Relaxed structures from a DFT study of one Sb atom on free-standing monolayer 1H-WSe2 with two Se vacancies, one in each face and as close as they can be

They can include metastable forms and reference structures, such as a clean host or a free molecule. Learned potentials proposed many of the starting structures, and made any amorphous part.

A slab (SbSe52W27, net moment 1 μB), relaxed in r2SCAN+rVV10:
80
Lattice="14.8463 8.5715 0 -14.8463 8.5715 0 0 0 17" pbc="T T F"
Se -4.936 2.849 6.534
Se 4.925 2.844 6.535
Se -6.606 5.719 6.526
Se -3.29 5.698 6.529
Se 3.282 5.683 6.531
Se 6.61 5.714 6.531
Se -8.277 8.572 6.528
Se -4.95 8.58 6.524
Se -1.648 8.57 6.527
Se 1.648 8.56 6.527
Se 4.952 8.564 6.524
Se 8.285 8.572 6.537
Se -6.591 11.441 6.531
Se -0.001 11.447 6.534
Se 3.291 11.443 6.526
Se 6.597 11.43 6.526
Se -3.278 11.465 6.537
Se 4.914 14.303 6.55
Se 1.571 2.732 6.599
Se -1.608 2.764 6.598
Se -0.003 5.67 6.553
Se 9.949 5.745 6.561
Se -11.682 8.569 6.596
Se 11.679 8.58 6.61
Se -1.574 14.41 6.609
Se 1.592 14.371 6.593
W -6.598 3.811 8.191
W -3.299 3.799 8.206
W 3.276 3.781 8.203
W 6.593 3.806 8.193
W -8.258 6.67 8.196
W -4.948 6.668 8.186
W -1.65 6.662 8.197
W 1.645 6.654 8.198
W 4.943 6.652 8.189
W 8.262 6.669 8.203
W -9.926 9.516 8.2
W -6.61 9.528 8.188
W -3.295 9.538 8.188
W 0.002 9.526 8.191
W 3.298 9.524 8.185
W 6.608 9.52 8.188
W 9.924 9.534 8.213
W -4.938 12.394 8.203
W -1.626 12.408 8.212
W 1.644 12.39 8.203
W 4.944 12.382 8.196
W 3.267 15.24 8.247
W -1.513 0.913 8.334
W -0.02 3.777 8.251
W 11.584 6.694 8.262
W -13.393 9.395 8.294
W 0.048 15.4 8.322
Se -4.951 8.579 9.847
Se 4.95 8.564 9.847
Se 1.629 2.804 9.891
Se -4.956 2.865 9.867
Se -1.675 2.854 9.924
Se 4.939 2.85 9.858
Se -6.598 5.719 9.853
Se -3.305 5.718 9.86
Se -0.004 5.72 9.878
Se 3.294 5.698 9.86
Se 6.597 5.711 9.856
Se 9.899 5.716 9.884
Se -11.591 8.578 9.891
Se -8.259 8.575 9.859
Se -1.651 8.576 9.854
Se 1.652 8.569 9.854
Se 8.256 8.576 9.863
Se 11.57 8.603 9.923
Se -6.6 11.43 9.856
Se -3.287 11.439 9.863
Se 0.004 11.425 9.864
Se 3.299 11.423 9.859
Se 6.599 11.425 9.854
Se -1.605 14.308 9.915
Se 1.637 14.273 9.915
Se 4.954 14.279 9.875
Sb 14.825 8.566 10.476

A slab (SbSe52W27, net moment 1 μB), relaxed in r2SCAN+rVV10:
80
Lattice="14.8463 8.5715 0 -14.8463 8.5715 0 0 0 17" pbc="T T F"
Se -4.93 2.869 6.534
Se 4.936 2.874 6.533
Se -6.607 5.736 6.529
Se -3.28 5.7 6.535
Se 3.283 5.714 6.533
Se 6.6 5.741 6.525
Se 9.926 5.755 6.548
Se -8.277 8.595 6.533
Se -4.948 8.587 6.524
Se -1.647 8.581 6.528
Se 1.643 8.59 6.529
Se 4.941 8.601 6.524
Se 8.265 8.595 6.525
Se -6.596 11.454 6.525
Se -3.291 11.469 6.525
Se -0.001 11.476 6.534
Se 3.275 11.489 6.534
Se 6.587 11.463 6.528
Se -1.572 2.747 6.604
Se 1.601 2.778 6.605
Se 0.001 5.684 6.557
Se -9.945 5.767 6.557
Se -11.661 8.606 6.605
Se 11.659 8.597 6.593
Se -1.592 14.407 6.593
Se 1.572 14.445 6.604
W -6.598 3.829 8.191
W -3.281 3.798 8.207
W 3.298 3.814 8.21
W 6.597 3.833 8.191
W -8.259 6.693 8.2
W -4.942 6.675 8.188
W -1.646 6.674 8.201
W 1.645 6.681 8.2
W 4.942 6.689 8.186
W 8.25 6.693 8.195
W 11.568 6.703 8.245
W -6.604 9.543 8.186
W -3.296 9.55 8.186
W 9.913 9.542 8.2
W -9.915 9.557 8.21
W -0.004 9.552 8.192
W 3.289 9.562 8.188
W 6.601 9.55 8.186
W -4.946 12.407 8.195
W -1.648 12.422 8.2
W 1.627 12.44 8.207
W 4.936 12.418 8.201
W 1.54 0.914 8.34
W 0.016 3.793 8.256
W -11.575 6.725 8.256
W 13.35 9.407 8.305
W -0.047 15.466 8.305
Se -4.947 8.588 9.847
Se 4.943 8.601 9.847
Se -1.638 2.821 9.899
Se -4.948 2.875 9.86
Se 1.674 2.865 9.927
Se 4.958 2.887 9.868
Se -9.897 5.74 9.881
Se -6.597 5.734 9.855
Se -3.296 5.718 9.861
Se 0.001 5.739 9.881
Se 3.3 5.736 9.862
Se 6.594 5.741 9.853
Se 9.887 5.733 9.874
Se -11.549 8.625 9.927
Se -8.25 8.598 9.862
Se -1.652 8.593 9.855
Se 1.646 8.599 9.855
Se 8.247 8.598 9.858
Se 11.562 8.604 9.901
Se -6.599 11.448 9.853
Se -3.298 11.452 9.858
Se -0.005 11.458 9.86
Se 3.283 11.466 9.861
Se 6.595 11.452 9.855
Se -1.635 14.319 9.901
Se 1.603 14.351 9.899
Sb 0.018 0.036 10.476

A slab (SbSe52W27, net moment 1 μB), relaxed in r2SCAN+rVV10:
80
Lattice="14.8463 8.5715 0 -14.8463 8.5715 0 0 0 17" pbc="T T F"
Se 3.276 5.923 6.744
Se -8.079 8.448 6.744
Se -1.7 2.874 6.818
Se 1.583 3.093 6.767
Se -6.553 5.642 6.844
Se 6.551 5.682 6.841
Se -0.041 5.809 6.837
Se -11.377 8.397 6.767
Se 8.215 8.536 6.843
Se -1.673 8.594 6.847
Se 1.609 8.647 6.844
Se 11.519 8.557 6.81
Se -6.651 11.404 6.841
Se -3.347 11.419 6.844
Se 6.606 11.398 6.846
Se 1.639 14.235 6.819
Se 5.01 14.204 6.837
Se -1.676 14.27 6.81
Se 4.796 2.769 6.893
Se -3.312 5.708 6.854
Se 9.878 5.703 6.878
Se -4.918 8.55 6.854
Se 4.945 8.61 6.854
Se -0.053 11.444 6.873
Se 3.286 11.422 6.854
Se 9.884 11.376 6.872
Sb 0.554 0.321 8.215
W 2.848 1.645 8.425
W -3.314 3.804 8.523
W 6.53 3.771 8.494
W -0.117 3.91 8.49
W 3.19 4.181 8.48
W -8.176 6.608 8.509
W -4.945 6.641 8.522
W 8.189 6.645 8.514
W -1.679 6.704 8.521
W 4.922 6.703 8.509
W 11.568 6.679 8.519
W 1.635 6.759 8.509
W -9.631 9.244 8.48
W -6.582 9.483 8.509
W -3.306 9.529 8.524
W -0.042 9.547 8.526
W 3.278 9.541 8.522
W 6.599 9.516 8.523
W 9.855 9.453 8.53
W 12.972 9.597 8.527
W -4.998 12.342 8.514
W 4.966 12.338 8.521
W 8.246 12.334 8.526
W -1.732 12.38 8.53
W 1.637 12.372 8.523
W -0.05 15.008 8.527
W 3.328 15.088 8.49
Se 4.781 2.761 10.052
Se 1.584 2.999 10.141
Se -11.457 8.444 10.141
Se -1.671 2.873 10.205
Se -6.565 5.653 10.196
Se -3.309 5.709 10.191
Se 6.543 5.665 10.169
Se 9.871 5.7 10.153
Se -0.026 5.781 10.178
Se 8.209 8.526 10.2
Se 11.511 8.535 10.238
Se -4.933 8.554 10.184
Se -1.674 8.588 10.203
Se 1.613 8.632 10.196
Se 4.942 8.595 10.184
Se -6.669 11.406 10.169
Se -3.359 11.419 10.201
Se -0.05 11.445 10.182
Se 3.289 11.423 10.191
Se 6.6 11.4 10.202
Se 9.886 11.378 10.181
Se 4.993 14.23 10.178
Se -1.7 14.274 10.239
Se 1.653 14.26 10.206
Se 3.272 5.887 10.256
Se -8.113 8.462 10.256
